Relaxed structures: Pm-3m CsCl(100) on F-43m GaAs(100)

2 cells of CsCl(100) on 2 of GaAs(100), with [01-1] along [001]; the film is strained by −2.4% and −2.4% in the plane and +1.4% along its normal. The learned potential PET-MAD placed the film on the substrate, for up to three pairs of terminations. DFT then relaxed up to 6 Å on each side of the interface, with the rest of the substrate held and the rest of the film rigid, and the same atoms of each slab alone.

The interface (16 As, 10 Cl, 10 Cs and 16 Ga atoms), relaxed in r2SCAN+rVV10:
52
Lattice="3.9949 3.9949 0 -3.9949 3.9949 0 0 0 57.6" pbc="T T F"
As 0.002 5.972 7.011
Ga -1.498 5.989 8.796
Ga 1.494 5.989 8.803
As -1.999 3.994 10.123
As 1.998 3.991 10.124
Ga 0 0.022 11.556
Ga -0.001 3.974 11.555
As 0 1.998 12.971
As 0 5.992 12.971
Ga -1.998 1.998 14.383
Ga 1.998 1.998 14.383
As -1.998 3.995 15.796
As 1.997 3.995 15.796
Ga 0 0 17.208
Ga 0 3.995 17.208
As 0 1.998 18.621
As 0 5.992 18.621
Ga -1.998 1.998 20.033
Ga 1.998 1.998 20.033
As -1.998 3.995 21.445
As 1.997 3.995 21.445
Ga 0 0 22.858
Ga 0 3.995 22.858
As -0.001 1.997 24.271
As -0.001 5.993 24.264
Ga -1.989 5.992 25.681
Ga 1.987 5.993 25.681
As -1.999 3.994 27.096
As 1.995 3.995 27.095
Ga -0.002 0.267 28.48
Ga -0.001 3.746 28.491
Cl -0.002 5.981 29.758
As -0.002 1.999 30.099
Cs -1.999 3.992 32.238
Cs 2 3.987 32.237
Cl 0.001 1.99 34.331
Cl 0.003 5.984 34.259
Cs -1.996 3.986 36.37
Cs 1.998 3.986 36.37
Cl 0.001 1.989 38.444
Cl 0.001 5.984 38.444
Cs -1.996 3.986 40.519
Cs 1.998 3.986 40.519
Cl 0.001 1.989 42.594
Cl 0.001 5.984 42.594
Cs -1.996 3.986 44.669
Cs 1.998 3.986 44.669
Cl -0.003 1.989 46.668
Cl -0.001 5.983 46.788
Cs -1.996 3.984 48.814
Cs 2.008 3.994 48.821
Cl 0.009 1.997 50.567

The strained slab of Pm-3m CsCl(100) alone (10 Cl and 10 Cs atoms), relaxed in r2SCAN+rVV10:
20
Lattice="3.9949 3.9949 0 -3.9949 3.9949 0 0 0 33.6" pbc="T T F"
Cl 0.005 5.973 6.79
Cs -1.999 3.982 8.493
Cs 2.008 3.982 8.491
Cl 0.004 1.988 10.485
Cl 0.004 5.98 10.67
Cs -1.993 3.984 12.655
Cs 2.002 3.984 12.655
Cl 0.004 1.986 14.73
Cl 0.004 5.981 14.73
Cs -1.993 3.984 16.804
Cs 2.002 3.984 16.804
Cl 0.004 1.986 18.879
Cl 0.004 5.981 18.879
Cs -1.993 3.984 20.954
Cs 2.002 3.984 20.954
Cl 0 1.986 22.953
Cl 0.002 5.98 23.074
Cs -1.992 3.981 25.099
Cs 2.011 3.991 25.107
Cl 0.012 1.994 26.852

The interface (16 As, 10 Cl, 10 Cs and 16 Ga atoms), relaxed in r2SCAN+rVV10:
52
Lattice="3.9949 3.9949 0 -3.9949 3.9949 0 0 0 56" pbc="T T F"
Ga -3.994 3.994 6.814
As -0.006 2.286 6.909
As -0.003 5.702 6.909
Ga 1.994 1.995 8.417
Ga 1.993 5.991 8.416
As -2 3.992 9.864
As 1.999 3.991 9.863
Ga 0 0 11.272
Ga 0 3.995 11.272
As 0 1.998 12.684
As 0 5.992 12.684
Ga -1.998 1.998 14.096
Ga 1.998 1.998 14.096
As -1.998 3.995 15.509
As 1.997 3.995 15.509
Ga 0 0 16.921
Ga 0 3.995 16.921
As 0 1.998 18.334
As 0 5.992 18.334
Ga -1.998 1.998 19.746
Ga 1.998 1.998 19.746
As -1.998 3.995 21.159
As 1.997 3.995 21.159
Ga 0 0.008 22.577
Ga -0.001 4.005 22.562
As -0.007 2.02 23.968
As -0.005 5.992 23.988
Ga 1.984 1.992 25.404
Ga 1.997 5.984 25.408
As -2.296 4.015 26.895
As 2.274 4.01 26.902
Ga -0.012 3.831 27.193
Cl -0.031 2.38 29.215
Cs -2.062 4.375 30.808
Cs 1.966 4.394 30.818
Cl -0.059 6.389 32.813
Cl -0.056 2.403 32.968
Cs -2.058 4.399 34.955
Cs 1.937 4.399 34.955
Cl -0.061 2.401 37.03
Cl -0.061 6.396 37.03
Cs -2.058 4.399 39.105
Cs 1.937 4.399 39.105
Cl -0.061 2.401 41.18
Cl -0.061 6.396 41.18
Cs -2.058 4.399 43.255
Cs 1.937 4.399 43.255
Cl -0.065 6.396 45.254
Cl -0.063 2.4 45.374
Cs -2.049 4.406 47.407
Cs 1.938 4.396 47.399
Cl -0.053 6.404 49.153

The interface (16 As, 10 Cl, 10 Cs and 16 Ga atoms), relaxed in r2SCAN+rVV10:
52
Lattice="3.9949 3.9949 0 -3.9949 3.9949 0 0 0 57.6" pbc="T T F"
As -0.006 2.286 7.147
Ga -3.994 3.994 7.052
As -0.003 5.702 7.146
Ga 1.994 1.995 8.654
Ga 1.993 5.991 8.653
As -2 3.992 10.102
As 1.999 3.991 10.101
Ga 0 0 11.509
Ga 0 3.995 11.509
As 0 1.998 12.922
As 0 5.992 12.922
Ga -1.998 1.998 14.334
Ga 1.998 1.998 14.334
As -1.998 3.995 15.747
As 1.997 3.995 15.747
Ga 0 0 17.159
Ga 0 3.995 17.159
As 0 1.998 18.572
As 0 5.992 18.572
Ga -1.998 1.998 19.984
Ga 1.998 1.998 19.984
As -1.998 3.995 21.396
As 1.997 3.995 21.396
Ga 0 0.003 22.812
Ga 0 4.002 22.81
As 0 2.005 24.218
As 0 5.996 24.225
Ga -1.992 2.003 25.656
Ga 1.992 2.003 25.656
As -2.28 3.999 27.172
As 2.281 3.999 27.171
Ga 0.001 4.051 27.37
Cs -0.003 1.482 30.4
Cl -1.986 3.527 32.04
Cl 1.979 3.528 32.041
Cs -0.004 5.54 33.993
Cs -0.003 1.546 34.259
Cl -2 3.544 36.211
Cl 1.995 3.544 36.211
Cs -0.003 1.546 38.286
Cs -0.003 5.542 38.286
Cl -2 3.544 40.361
Cl 1.995 3.544 40.361
Cs -0.003 1.546 42.435
Cs -0.003 5.542 42.435
Cl -2 3.544 44.51
Cl 1.995 3.544 44.51
Cs 0 5.539 46.482
Cs 0.001 1.544 46.729
Cl -2.002 3.537 48.703
Cl 2.002 3.537 48.7
Cs -0.001 5.528 50.426

The strained slab of Pm-3m CsCl(100) alone (10 Cl and 10 Cs atoms), relaxed in r2SCAN+rVV10:
20
Lattice="3.9949 3.9949 0 -3.9949 3.9949 0 0 0 33.6" pbc="T T F"
Cs 0.003 1.56 6.805
Cl -1.994 3.56 8.466
Cl 1.999 3.561 8.466
Cs 0.001 5.56 10.43
Cs 0.001 1.566 10.694
Cl -1.997 3.566 12.651
Cl 1.998 3.566 12.651
Cs 0 1.568 14.726
Cs 0 5.563 14.726
Cl -1.997 3.566 16.8
Cl 1.998 3.566 16.8
Cs 0 1.568 18.875
Cs 0 5.563 18.875
Cl -1.997 3.566 20.95
Cl 1.998 3.566 20.95
Cs 0.003 5.56 22.922
Cs 0.004 1.565 23.169
Cl -1.999 3.558 25.143
Cl 2.005 3.559 25.14
Cs 0.002 5.549 26.865
